Relaxed structures from a DFT study of tBuCOOH adsorbed on β-Si3N4(0001) with 6.0 NH2 and 6.0 NH per nm²

They can include metastable forms and reference structures, such as a clean host or a free molecule. Learned potentials proposed many of the starting structures, and made any amorphous part.

A slab (C5H55N69O2Si45), relaxed in r2SCAN+rVV10 with the first 60 atoms held:
176
Lattice="13.1581 0 0 -6.5791 11.3953 0 0 0 30" pbc="T T F"
H 10.907 0.976 5
H 6.859 1.361 5
H 1.971 1.461 5
H 4.328 4.775 5
H 0.28 5.159 5
H 8.55 5.26 5
H -2.251 8.573 5
H 6.859 8.957 5
H 1.971 9.058 5
H 4.546 1.866 5.36
H -0.657 2.727 5.36
H 9.268 3.005 5.359
H -2.033 5.664 5.36
H 5.922 6.525 5.36
H 2.689 6.803 5.359
H 4.546 9.463 5.36
H -0.657 10.323 5.36
H -3.89 10.602 5.359
N 8.772 0 6.197
Si 10.487 0.212 6.197
Si 7.731 1.379 6.197
Si 1.52 2.207 6.197
N -0.203 2.392 6.197
N 4.609 2.426 6.197
N 8.752 2.779 6.197
N 2.193 3.798 6.197
Si 3.908 4.011 6.197
Si 1.152 5.177 6.197
Si 8.099 6.006 6.197
N -1.97 6.225 6.197
N 6.376 6.191 6.197
N 2.173 6.577 6.197
N -4.386 7.597 6.197
Si -2.672 7.809 6.197
Si 7.731 8.975 6.197
Si 1.52 9.804 6.197
N -0.203 9.989 6.197
N 4.609 10.023 6.197
N -4.406 10.375 6.197
N 4.386 0 7.649
N 10.985 1.02 7.649
N 1.97 1.372 7.649
N 6.782 1.406 7.649
Si 5.059 1.591 7.649
Si -1.152 2.42 7.649
Si 9.251 3.586 7.649
N -2.193 3.799 7.649
N 4.406 4.818 7.649
N 0.203 5.205 7.649
N 8.549 5.171 7.649
Si -1.52 5.389 7.649
Si 5.427 6.218 7.649
Si 2.672 7.384 7.649
N 4.386 7.597 7.649
N -2.173 8.617 7.649
N 1.97 8.969 7.649
N 6.782 9.003 7.649
Si 5.059 9.188 7.649
Si -1.152 10.017 7.649
Si -3.908 11.183 7.649
Si 10.494 0.2 9.103
Si 7.741 1.388 9.099
Si 1.504 2.207 9.101
N -0.221 2.389 9.098
N 4.615 2.414 9.096
N 8.759 2.793 9.095
N 2.191 3.797 9.126
Si 3.91 4.002 9.103
Si 1.159 5.189 9.101
Si 8.084 6.006 9.103
N -1.963 6.211 9.095
N 6.359 6.189 9.097
N 2.183 6.589 9.094
N -4.387 7.597 9.13
Si -2.666 7.796 9.101
Si 7.738 8.988 9.103
Si 1.507 9.804 9.101
N -0.219 9.988 9.095
N 4.619 10.011 9.095
N -4.397 10.389 9.096
N 2.194 11.394 9.126
Si 5.08 1.586 10.548
N 10.983 1.003 10.557
N 1.95 1.374 10.559
N 6.797 1.409 10.552
Si -1.168 2.406 10.56
Si 9.244 3.603 10.557
N 4.403 4.804 10.558
N 0.215 5.217 10.553
N 8.531 5.176 10.558
Si -1.503 5.384 10.556
Si 5.415 6.204 10.56
Si 2.671 7.4 10.554
N 4.39 7.599 10.649
N -2.172 8.6 10.556
N 1.953 8.972 10.554
N 6.797 9.023 10.559
Si 5.076 9.187 10.559
Si -1.162 10.002 10.555
Si -3.909 11.198 10.556
N 4.389 0 10.653
N 10.964 3.798 10.65
N -0.164 2.406 11.944
N 4.585 2.472 11.924
N 8.745 2.729 11.938
N 6.418 6.205 11.945
N -2.013 6.25 11.937
N 2.176 6.525 11.932
N -0.158 10.009 11.938
N 4.565 10.055 11.939
N -4.386 10.317 11.948
Si 10.474 0.23 12.025
Si 7.726 1.361 12.013
Si 1.528 2.227 12.01
Si 3.894 4.034 12.028
Si 1.141 5.168 12.019
Si 8.114 6.004 12.024
Si -2.683 7.817 12.016
Si 7.722 8.959 12.024
Si 1.539 9.8 12.02
N 2.191 3.801 12.159
N 8.77 7.596 12.182
N 2.186 11.391 12.176
H 9.503 2.676 12.619
H -0.515 3.053 12.65
H -2.411 5.618 12.63
H 2.921 6.492 12.626
H 6.07 6.869 12.637
H 4.163 9.421 12.629
H -3.592 10.194 12.58
H -0.511 10.667 12.629
H 4.459 1.852 12.712
H 1.93 0.369 13.373
N 10.867 1.132 13.438
N 6.732 1.318 13.44
N 0.161 5.116 13.432
N 8.688 5.181 13.431
N -2.246 8.727 13.424
N 6.723 8.896 13.43
N 2.098 8.973 13.427
N 1.909 1.379 13.498
N 4.3 4.892 13.46
H 8.393 4.227 13.577
H -0.473 5.89 13.572
H 1.79 8.024 13.58
H -1.262 8.909 13.566
H 6.07 9.653 13.572
H 11.821 1.355 13.674
H 6.24 2.171 13.668
H 5.261 5.112 13.668
H 2.743 1.691 13.981
H 10.361 0.842 14.264
H 7.238 0.991 14.253
H 3.76 4.659 14.283
H 0.698 4.911 14.269
H 8.648 5.718 14.286
H -2.685 8.405 14.275
H 7.22 8.681 14.283
H 2.082 9.513 14.281
H 0.854 1.73 14.619
H -1.858 4.346 15.19
O 0.125 1.992 15.321
H 10.889 2.747 15.802
O 1.572 3.645 15.75
C 0.483 3.116 15.917
C -1.935 3.741 16.096
H -0.107 5.762 16.473
H 10.467 4.185 16.748
C -0.596 3.678 16.841
C -0.19 5.07 17.314
H -0.996 1.725 17.717
H 0.775 5.049 17.82
C -0.716 2.728 18.042
H -0.942 5.458 18.004
H 0.227 2.666 18.589
H -1.483 3.099 18.726

A slab (C5H55N69O2Si45), relaxed in r2SCAN+rVV10 with the first 60 atoms held:
176
Lattice="13.1581 0 0 -6.5791 11.3953 0 0 0 30" pbc="T T F"
H 10.907 0.976 5
H 6.859 1.361 5
H 1.971 1.461 5
H 4.328 4.775 5
H 0.28 5.159 5
H 8.55 5.26 5
H -2.251 8.573 5
H 6.859 8.957 5
H 1.971 9.058 5
H 4.546 1.866 5.36
H -0.657 2.727 5.36
H 9.268 3.005 5.359
H -2.033 5.664 5.36
H 5.922 6.525 5.36
H 2.689 6.803 5.359
H 4.546 9.463 5.36
H -0.657 10.323 5.36
H -3.89 10.602 5.359
N 8.772 0 6.197
Si 10.487 0.212 6.197
Si 7.731 1.379 6.197
Si 1.52 2.207 6.197
N -0.203 2.392 6.197
N 4.609 2.426 6.197
N 8.752 2.779 6.197
N 2.193 3.798 6.197
Si 3.908 4.011 6.197
Si 1.152 5.177 6.197
Si 8.099 6.006 6.197
N -1.97 6.225 6.197
N 6.376 6.191 6.197
N 2.173 6.577 6.197
N -4.386 7.597 6.197
Si -2.672 7.809 6.197
Si 7.731 8.975 6.197
Si 1.52 9.804 6.197
N -0.203 9.989 6.197
N 4.609 10.023 6.197
N -4.406 10.375 6.197
N 4.386 0 7.649
N 10.985 1.02 7.649
N 1.97 1.372 7.649
N 6.782 1.406 7.649
Si 5.059 1.591 7.649
Si -1.152 2.42 7.649
Si 9.251 3.586 7.649
N -2.193 3.799 7.649
N 4.406 4.818 7.649
N 0.203 5.205 7.649
N 8.549 5.171 7.649
Si -1.52 5.389 7.649
Si 5.427 6.218 7.649
Si 2.672 7.384 7.649
N 4.386 7.597 7.649
N -2.173 8.617 7.649
N 1.97 8.969 7.649
N 6.782 9.003 7.649
Si 5.059 9.188 7.649
Si -1.152 10.017 7.649
Si -3.908 11.183 7.649
Si 10.491 0.199 9.101
Si 7.738 1.389 9.101
Si 1.508 2.209 9.101
N -0.218 2.394 9.097
N 4.617 2.413 9.094
N 8.759 2.792 9.094
N 2.192 3.801 9.127
Si 3.914 4 9.104
Si 1.159 5.189 9.101
Si 8.085 6.007 9.102
N -1.963 6.21 9.096
N 6.361 6.19 9.095
N 2.179 6.591 9.095
N -4.385 7.597 9.13
Si -2.665 7.798 9.103
Si 7.739 8.987 9.102
Si 1.505 9.804 9.102
N -0.22 9.987 9.096
N 4.619 10.011 9.095
N -4.397 10.389 9.095
N 2.192 11.394 9.128
N 10.983 1.004 10.554
N 1.956 1.379 10.551
N 6.795 1.417 10.554
Si 5.076 1.588 10.556
Si -1.164 2.403 10.555
Si 9.243 3.6 10.557
N 4.411 4.803 10.557
N 0.211 5.218 10.56
N 8.533 5.176 10.557
Si -1.511 5.382 10.557
Si 5.417 6.205 10.558
Si 2.675 7.404 10.553
N 4.391 7.6 10.646
N -2.164 8.595 10.56
N 1.954 8.973 10.556
N 6.798 9.015 10.557
Si 5.08 9.187 10.557
Si -1.163 10.005 10.559
Si -3.912 11.2 10.557
N 4.387 0 10.651
N 10.964 3.794 10.655
N -0.149 2.395 11.932
N 4.575 2.459 11.938
N 8.746 2.727 11.939
N -2.021 6.24 11.949
N 6.417 6.207 11.944
N 2.193 6.522 11.933
N -0.155 10.014 11.94
N 4.571 10.055 11.938
N -4.406 10.322 11.938
Si 10.477 0.228 12.02
Si 7.72 1.362 12.019
Si 1.549 2.204 12.021
Si 3.903 4.027 12.025
Si 1.166 5.16 12
Si 8.111 6.005 12.021
Si -2.684 7.822 12.022
Si 7.723 8.96 12.022
Si 1.541 9.807 12.019
N 8.771 0.002 12.178
N 2.194 3.797 12.157
N 8.771 7.594 12.183
H 4.161 1.825 12.621
H 9.503 2.684 12.62
H -2.486 5.612 12.606
H 2.962 6.457 12.602
H 6.07 6.87 12.635
H 4.161 9.423 12.626
H -3.654 10.286 12.624
H -0.493 10.695 12.62
H -0.574 2.896 12.702
N 10.893 1.128 13.433
N 6.722 1.286 13.428
N 2.141 1.398 13.419
N 4.291 4.918 13.449
N 8.686 5.175 13.425
H -0.519 5.95 13.393
N -2.239 8.721 13.428
N 6.726 8.89 13.432
N 2.112 8.978 13.422
N 0.214 5.248 13.485
H 1.857 0.453 13.621
H 6.059 2.033 13.576
H 8.369 4.227 13.567
H 1.829 8.018 13.552
H -1.262 8.939 13.556
H 6.064 9.638 13.576
H 11.857 1.29 13.678
H 5.259 5.11 13.655
H 2.26 1.971 14.241
H 0.859 5.538 14.22
H 10.354 0.889 14.253
H 7.211 1.051 14.28
H 3.775 4.627 14.271
H 8.634 5.713 14.279
H -2.665 8.4 14.287
H 7.217 8.661 14.285
H 2.062 9.504 14.283
H -0.186 4.027 14.428
O -0.338 3.264 15.121
H 0.23 0.397 15.524
O 1.776 3.778 15.662
C 0.77 3.104 15.826
H 11.949 1.159 16.21
C -0.189 0.847 16.428
H 2.558 1.063 16.459
C 0.66 2.027 16.904
H 12.94 0.081 17.206
C 2.057 1.552 17.297
H 2.679 2.388 17.617
H -1.015 3.06 17.841
H 1.983 0.833 18.115
C -0.021 2.698 18.109
H 0.572 3.54 18.472
H -0.124 1.975 18.921

A slab (C5H55N69O2Si45), relaxed in r2SCAN+rVV10 with the first 60 atoms held:
176
Lattice="13.1581 0 0 -6.5791 11.3953 0 0 0 30" pbc="T T F"
H 10.907 0.976 5
H 6.859 1.361 5
H 1.971 1.461 5
H 4.328 4.775 5
H 0.28 5.159 5
H 8.55 5.26 5
H -2.251 8.573 5
H 6.859 8.957 5
H 1.971 9.058 5
H 4.546 1.866 5.36
H -0.657 2.727 5.36
H 9.268 3.005 5.359
H -2.033 5.664 5.36
H 5.922 6.525 5.36
H 2.689 6.803 5.359
H 4.546 9.463 5.36
H -0.657 10.323 5.36
H -3.89 10.602 5.359
N 8.772 0 6.197
Si 10.487 0.212 6.197
Si 7.731 1.379 6.197
Si 1.52 2.207 6.197
N -0.203 2.392 6.197
N 4.609 2.426 6.197
N 8.752 2.779 6.197
N 2.193 3.798 6.197
Si 3.908 4.011 6.197
Si 1.152 5.177 6.197
Si 8.099 6.006 6.197
N -1.97 6.225 6.197
N 6.376 6.191 6.197
N 2.173 6.577 6.197
N -4.386 7.597 6.197
Si -2.672 7.809 6.197
Si 7.731 8.975 6.197
Si 1.52 9.804 6.197
N -0.203 9.989 6.197
N 4.609 10.023 6.197
N -4.406 10.375 6.197
N 4.386 0 7.649
N 10.985 1.02 7.649
N 1.97 1.372 7.649
N 6.782 1.406 7.649
Si 5.059 1.591 7.649
Si -1.152 2.42 7.649
Si 9.251 3.586 7.649
N -2.193 3.799 7.649
N 4.406 4.818 7.649
N 0.203 5.205 7.649
N 8.549 5.171 7.649
Si -1.52 5.389 7.649
Si 5.427 6.218 7.649
Si 2.672 7.384 7.649
N 4.386 7.597 7.649
N -2.173 8.617 7.649
N 1.97 8.969 7.649
N 6.782 9.003 7.649
Si 5.059 9.188 7.649
Si -1.152 10.017 7.649
Si -3.908 11.183 7.649
N 8.773 0.001 9.13
Si 10.493 0.2 9.103
Si 7.738 1.391 9.103
Si 1.505 2.208 9.102
N -0.22 2.39 9.095
N 4.618 2.414 9.095
N 8.759 2.794 9.097
N 2.191 3.798 9.126
Si 3.91 3.997 9.099
Si 1.158 5.188 9.101
Si 8.089 6.008 9.103
N -1.964 6.211 9.094
N 6.362 6.192 9.095
N 2.18 6.591 9.095
N -4.387 7.6 9.126
Si -2.665 7.798 9.102
Si 7.738 8.989 9.101
Si 1.505 9.807 9.101
N -0.219 9.99 9.095
N 4.616 10.008 9.096
N -4.401 10.392 9.098
Si 5.412 6.203 10.548
N 10.994 0.997 10.559
N 1.956 1.382 10.557
N 6.796 1.419 10.558
Si 5.077 1.588 10.557
Si -1.162 2.406 10.559
Si 9.244 3.604 10.56
N 10.964 3.795 10.649
N 4.401 4.804 10.552
N 0.214 5.219 10.554
N 8.537 5.181 10.557
Si -1.506 5.383 10.554
Si 2.663 7.401 10.555
N -2.17 8.6 10.554
N 1.954 8.976 10.556
N 6.793 9.019 10.559
Si 5.073 9.182 10.556
Si -1.166 10.005 10.556
Si -3.912 11.204 10.559
N 4.386 0.002 10.65
N 4.384 7.594 10.653
N -0.155 2.416 11.939
N 4.569 2.457 11.938
N 8.744 2.734 11.945
N -2.016 6.249 11.932
N 6.426 6.189 11.924
N 2.167 6.529 11.938
N -0.16 10.012 11.937
N 4.548 10.035 11.949
N -4.415 10.336 11.944
Si 10.476 0.228 12.024
Si 7.721 1.366 12.025
Si 1.54 2.212 12.024
Si 3.895 4.024 12.013
Si 1.138 5.164 12.02
Si 8.125 6.006 12.027
Si -2.675 7.824 12.021
Si 7.743 8.959 12.01
Si 1.531 9.81 12.016
N 8.772 0.002 12.182
N 2.192 3.808 12.175
N -4.384 7.598 12.161
H 4.146 1.828 12.62
H 9.492 2.703 12.636
H -0.502 3.08 12.629
H -2.416 5.62 12.627
H 2.914 6.505 12.629
H 4.044 9.409 12.58
H -3.678 10.316 12.649
H -0.511 10.672 12.631
H 5.954 6.613 12.711
N 10.922 1.125 13.43
N 6.721 1.281 13.431
N 2.123 1.422 13.439
N 4.353 4.906 13.44
N 0.142 5.092 13.428
N -2.235 8.699 13.434
N 2.102 8.977 13.424
H 5.931 9.536 13.373
N 8.665 5.222 13.458
N 6.819 9.053 13.498
H 11.904 1.312 13.571
H 6.043 2.014 13.577
H -0.525 5.834 13.581
H 1.767 8.035 13.567
H -1.25 8.861 13.584
H 1.832 0.485 13.674
H 8.374 4.279 13.664
H 5.339 4.908 13.666
H 6.677 8.178 13.985
H 10.488 0.802 14.283
H 7.206 1.047 14.286
H 2.109 2.005 14.264
H 3.819 4.629 14.254
H 0.619 4.837 14.281
H 8.734 5.804 14.283
H -2.697 8.361 14.272
H 2.043 9.519 14.275
H -5.52 9.814 14.614
O -4.954 10.338 15.319
H -1.795 10.717 15.277
H 3.605 0.574 15.644
O -4.193 8.285 15.784
C -4.152 9.494 15.947
C -2.341 11.202 16.089
H 4.96 0.289 16.753
H -1.678 8.617 16.771
C -3.171 10.189 16.889
H 1.95 0.281 17.523
C -2.256 9.15 17.529
C -3.976 10.925 17.969
H -2.829 8.41 18.087
H -1.56 9.642 18.211
H -4.593 10.231 18.544
H 3.287 0.027 18.66

A slab (C5H55N69O2Si45), relaxed in r2SCAN+rVV10 with the first 60 atoms held:
176
Lattice="13.1581 0 0 -6.5791 11.3953 0 0 0 30" pbc="T T F"
H 10.907 0.976 5
H 6.859 1.361 5
H 1.971 1.461 5
H 4.328 4.775 5
H 0.28 5.159 5
H 8.55 5.26 5
H -2.251 8.573 5
H 6.859 8.957 5
H 1.971 9.058 5
H 4.546 1.866 5.36
H -0.657 2.727 5.36
H 9.268 3.005 5.359
H -2.033 5.664 5.36
H 5.922 6.525 5.36
H 2.689 6.803 5.359
H 4.546 9.463 5.36
H -0.657 10.323 5.36
H -3.89 10.602 5.359
N 8.772 0 6.197
Si 10.487 0.212 6.197
Si 7.731 1.379 6.197
Si 1.52 2.207 6.197
N -0.203 2.392 6.197
N 4.609 2.426 6.197
N 8.752 2.779 6.197
N 2.193 3.798 6.197
Si 3.908 4.011 6.197
Si 1.152 5.177 6.197
Si 8.099 6.006 6.197
N -1.97 6.225 6.197
N 6.376 6.191 6.197
N 2.173 6.577 6.197
N -4.386 7.597 6.197
Si -2.672 7.809 6.197
Si 7.731 8.975 6.197
Si 1.52 9.804 6.197
N -0.203 9.989 6.197
N 4.609 10.023 6.197
N -4.406 10.375 6.197
N 4.386 0 7.649
N 10.985 1.02 7.649
N 1.97 1.372 7.649
N 6.782 1.406 7.649
Si 5.059 1.591 7.649
Si -1.152 2.42 7.649
Si 9.251 3.586 7.649
N -2.193 3.799 7.649
N 4.406 4.818 7.649
N 0.203 5.205 7.649
N 8.549 5.171 7.649
Si -1.52 5.389 7.649
Si 5.427 6.218 7.649
Si 2.672 7.384 7.649
N 4.386 7.597 7.649
N -2.173 8.617 7.649
N 1.97 8.969 7.649
N 6.782 9.003 7.649
Si 5.059 9.188 7.649
Si -1.152 10.017 7.649
Si -3.908 11.183 7.649
N 8.772 0 9.134
Si 10.494 0.2 9.103
Si 7.738 1.389 9.1
Si 1.507 2.209 9.1
N -0.219 2.391 9.093
N 4.618 2.413 9.096
N 8.759 2.792 9.094
N 2.194 3.799 9.127
Si 3.914 4 9.104
Si 1.161 5.189 9.102
Si 8.084 6.007 9.101
N -1.96 6.212 9.095
N 6.36 6.19 9.095
N 2.181 6.593 9.097
N -4.387 7.596 9.129
Si -2.666 7.796 9.101
Si 7.738 8.987 9.102
Si 1.507 9.803 9.104
N -0.219 9.99 9.097
N 4.616 10.01 9.095
N -4.399 10.388 9.094
Si 9.255 3.607 10.55
N 10.989 1.002 10.558
N 1.951 1.378 10.551
N 6.792 1.417 10.559
Si 5.068 1.584 10.556
Si -1.16 2.408 10.555
N -2.187 3.8 10.643
N 4.415 4.798 10.559
N 0.222 5.217 10.557
N 8.532 5.175 10.555
Si -1.497 5.387 10.556
Si 5.416 6.206 10.557
Si 2.667 7.399 10.562
N 4.386 7.597 10.649
N -2.171 8.597 10.555
N 1.951 8.976 10.563
N 6.794 9.016 10.556
Si 5.075 9.183 10.557
Si -1.17 10.002 10.553
Si -3.918 11.2 10.556
N -2.197 11.393 10.65
N -0.157 2.414 11.937
N 4.57 2.445 11.944
N 8.773 2.723 11.93
N 6.425 6.222 11.936
N -2.009 6.251 11.936
N 2.178 6.521 11.944
N -0.157 10.016 11.933
N 4.559 10.048 11.939
N -4.414 10.324 11.937
Si 10.48 0.226 12.022
Si 7.74 1.368 12
Si 1.538 2.207 12.019
Si 3.905 4.023 12.027
Si 1.151 5.155 12.022
Si 8.119 6.009 12.018
Si -2.679 7.82 12.02
Si 7.723 8.959 12.02
Si 1.536 9.806 12.028
N 8.77 0.003 12.192
N 2.2 3.792 12.171
N -4.385 7.598 12.18
H 4.154 1.822 12.635
H 9.536 2.671 12.605
H -0.491 3.093 12.621
H -2.411 5.62 12.627
H 2.931 6.472 12.631
H 6.084 6.898 12.62
H 4.151 9.415 12.626
H -3.668 10.307 12.63
H -0.575 10.556 12.682
N 10.917 1.127 13.432
N 2.091 1.379 13.418
H 6.155 2.273 13.45
N 4.35 4.91 13.44
N 0.152 5.076 13.429
N 8.684 5.176 13.424
N -2.25 8.71 13.429
N 6.726 8.888 13.43
N 2.086 8.98 13.438
N 6.78 1.467 13.479
H 5.332 5.137 13.515
H 1.749 0.454 13.627
H 11.896 1.344 13.556
H 8.377 4.224 13.556
H -0.504 5.828 13.584
H 1.792 8.022 13.568
H 6.063 9.633 13.581
H -1.283 8.879 13.656
H 7.432 1.615 14.248
H 2.278 1.935 14.238
H 10.507 0.78 14.288
H 4.042 4.447 14.288
H 0.649 4.836 14.276
H 8.624 5.708 14.281
H -2.792 8.504 14.255
H 7.204 8.632 14.282
H 2.019 9.51 14.296
H 5.744 0.571 14.373
O 5.145 0.08 15.05
O 4.388 2.155 15.434
H -4.13 10.388 15.445
C 4.377 0.961 15.675
H -2.724 9.656 16.227
H 1.645 1.311 16.285
C -3.556 10.344 16.374
C 3.526 0.335 16.78
C 2.352 1.25 17.116
H -4.204 9.946 17.159
H 2.695 2.258 17.344
H -1.271 10.97 17.782
C 4.449 0.209 18.005
H 1.815 0.856 17.981
H 4.81 1.19 18.321
H -2.683 11.159 18.835

A slab (C5H55N69O2Si45), relaxed in r2SCAN+rVV10 with the first 60 atoms held:
176
Lattice="13.1581 0 0 -6.5791 11.3953 0 0 0 30" pbc="T T F"
H 10.907 0.976 5
H 6.859 1.361 5
H 1.971 1.461 5
H 4.328 4.775 5
H 0.28 5.159 5
H 8.55 5.26 5
H -2.251 8.573 5
H 6.859 8.957 5
H 1.971 9.058 5
H 4.546 1.866 5.36
H -0.657 2.727 5.36
H 9.268 3.005 5.359
H -2.033 5.664 5.36
H 5.922 6.525 5.36
H 2.689 6.803 5.359
H 4.546 9.463 5.36
H -0.657 10.323 5.36
H -3.89 10.602 5.359
N 8.772 0 6.197
Si 10.487 0.212 6.197
Si 7.731 1.379 6.197
Si 1.52 2.207 6.197
N -0.203 2.392 6.197
N 4.609 2.426 6.197
N 8.752 2.779 6.197
N 2.193 3.798 6.197
Si 3.908 4.011 6.197
Si 1.152 5.177 6.197
Si 8.099 6.006 6.197
N -1.97 6.225 6.197
N 6.376 6.191 6.197
N 2.173 6.577 6.197
N -4.386 7.597 6.197
Si -2.672 7.809 6.197
Si 7.731 8.975 6.197
Si 1.52 9.804 6.197
N -0.203 9.989 6.197
N 4.609 10.023 6.197
N -4.406 10.375 6.197
N 4.386 0 7.649
N 10.985 1.02 7.649
N 1.97 1.372 7.649
N 6.782 1.406 7.649
Si 5.059 1.591 7.649
Si -1.152 2.42 7.649
Si 9.251 3.586 7.649
N -2.193 3.799 7.649
N 4.406 4.818 7.649
N 0.203 5.205 7.649
N 8.549 5.171 7.649
Si -1.52 5.389 7.649
Si 5.427 6.218 7.649
Si 2.672 7.384 7.649
N 4.386 7.597 7.649
N -2.173 8.617 7.649
N 1.97 8.969 7.649
N 6.782 9.003 7.649
Si 5.059 9.188 7.649
Si -1.152 10.017 7.649
Si -3.908 11.183 7.649
Si 10.492 0.197 9.101
Si 7.738 1.39 9.103
Si 1.504 2.208 9.099
N -0.221 2.391 9.095
N 4.622 2.419 9.1
N 8.76 2.792 9.095
N 2.192 3.797 9.12
Si 3.91 4.001 9.102
Si 1.159 5.186 9.098
Si 8.086 6.006 9.102
N -1.964 6.213 9.092
N 6.358 6.183 9.101
N 2.184 6.587 9.095
N -4.387 7.596 9.13
Si -2.666 7.8 9.101
Si 7.739 8.987 9.102
Si 1.506 9.803 9.101
N -0.218 9.991 9.094
N 4.616 10.005 9.098
N -4.394 10.386 9.093
N 2.192 11.394 9.129
N 1.951 1.371 10.547
N 0.21 5.214 10.544
N 10.986 1.001 10.553
N 6.799 1.423 10.56
Si 5.083 1.602 10.567
Si -1.167 2.405 10.555
Si 9.246 3.6 10.558
N 4.392 4.806 10.566
N 8.542 5.178 10.554
Si -1.507 5.387 10.551
Si 5.422 6.196 10.57
Si 2.668 7.393 10.557
N -2.169 8.61 10.552
N 1.954 8.967 10.554
N 6.797 9.013 10.556
Si 5.078 9.177 10.56
Si -1.162 10.014 10.555
Si -3.905 11.2 10.551
N 4.392 0.013 10.654
N -2.193 3.798 10.652
N 4.389 7.588 10.667
N -0.17 2.393 11.94
N 8.755 2.724 11.945
N 6.439 6.184 11.944
N -2.005 6.265 11.93
N 2.157 6.511 11.934
N -0.155 10.016 11.937
N 4.57 10.048 11.94
N -4.399 10.327 11.928
Si 10.479 0.222 12.015
Si 7.726 1.356 12.026
Si 1.525 2.188 12.012
N 4.575 2.47 11.961
Si 3.862 4.016 12.011
Si 1.127 5.142 12.008
Si 8.136 6.014 12.015
Si -2.675 7.836 12.017
Si 7.729 8.968 12.019
Si 1.539 9.802 12.014
N 2.169 3.779 12.134
N -4.38 7.606 12.184
N 2.198 11.386 12.17
H 4.173 1.812 12.626
H 9.53 2.647 12.604
H -0.501 3.078 12.62
H -2.418 5.633 12.615
H 2.877 6.525 12.649
H 4.167 9.416 12.63
H -3.659 10.307 12.627
H -0.499 10.69 12.621
H 6.052 6.762 12.685
O 4.253 4.933 13.345
N 10.905 1.125 13.428
N 6.746 1.275 13.448
N 2.094 1.379 13.428
N 0.124 5.05 13.41
N 8.728 5.192 13.414
N -2.236 8.73 13.429
N 6.745 8.935 13.432
N 2.093 8.967 13.427
H 8.548 4.209 13.547
H 1.745 0.449 13.607
H 11.882 1.332 13.574
H -0.527 5.803 13.578
H 1.722 8.042 13.59
H -1.257 8.929 13.576
H 6.086 9.688 13.564
H 6.307 2.151 13.727
H 6.483 4.66 13.969
H 7.274 0.911 14.232
H 10.461 0.806 14.278
H 2.077 1.961 14.256
H 0.612 4.78 14.253
H 8.79 5.714 14.274
H 4.557 7.285 14.31
H -2.687 8.425 14.28
H 7.236 8.715 14.287
H 2.063 9.521 14.272
N 5.953 4.051 14.586
C 4.572 4.476 14.632
H 4.234 2.581 14.658
H 2.35 6.082 14.727
O 3.79 3.36 15.016
H 6.026 6.732 15.12
C 4.952 6.888 15.246
H 6.377 4.054 15.505
C 4.25 5.601 15.662
C 2.741 5.84 15.714
H 4.815 7.654 16.015
H 2.216 4.96 16.089
H 2.522 6.68 16.378
C 4.731 5.185 17.056
H 5.822 5.163 17.125
H 4.34 4.206 17.334
H 4.384 5.914 17.791
